Relaxed structures: TiF2Br2

Biaxial strain was applied to TiF2Br2 in the (010) plane. Positive strain is tensile. Indices refer to the conventional cell of the ordered crystal (Cmmm). The atoms and the rest of the lattice relaxed, so that the only stress is the imposed one.

TiF2Br2 (Cmmm), -0.8% biaxial strain in the (010) plane, relaxed in PBE+D3(BJ) (VASP):
{"group": "Cmmm", "cell": {"a": 3.88, "b": 16.092, "c": 3.875}, "sites": [["Br", "4j", 0, 0.3505, 0.5], ["F", "2b", 0, 0.5, 0], ["F", "2d", 0, 0, 0.5], ["Ti", "2c", 0, 0.5, 0.5]]}

TiF2Br2 (Cmmm), +0.8% biaxial strain in the (010) plane, relaxed in PBE+D3(BJ) (VASP):
{"group": "Cmmm", "cell": {"a": 3.942, "b": 16.036, "c": 3.938}, "sites": [["Br", "4j", 0, 0.3503, 0.5], ["F", "2b", 0, 0.5, 0], ["F", "2d", 0, 0, 0.5], ["Ti", "2c", 0, 0.5, 0.5]]}

TiF2Br2 (Cmmm), +1.6% biaxial strain in the (010) plane, relaxed in PBE+D3(BJ) (VASP):
{"group": "Cmmm", "cell": {"a": 3.974, "b": 16.007, "c": 3.969}, "sites": [["Br", "4j", 0, 0.3503, 0.5], ["F", "2b", 0, 0.5, 0], ["F", "2d", 0, 0, 0.5], ["Ti", "2c", 0, 0.5, 0.5]]}

TiF2Br2 (Cmmm), +1.6% biaxial strain in the (010) plane, other dimensions held, relaxed in PBE+D3(BJ) (VASP):
{"group": "Cmmm", "cell": {"a": 3.974, "b": 16.064, "c": 3.969}, "sites": [["Br", "4j", 0, 0.3508, 0.5], ["F", "2b", 0, 0.5, 0], ["F", "2d", 0, 0, 0.5], ["Ti", "2c", 0, 0.5, 0.5]]}
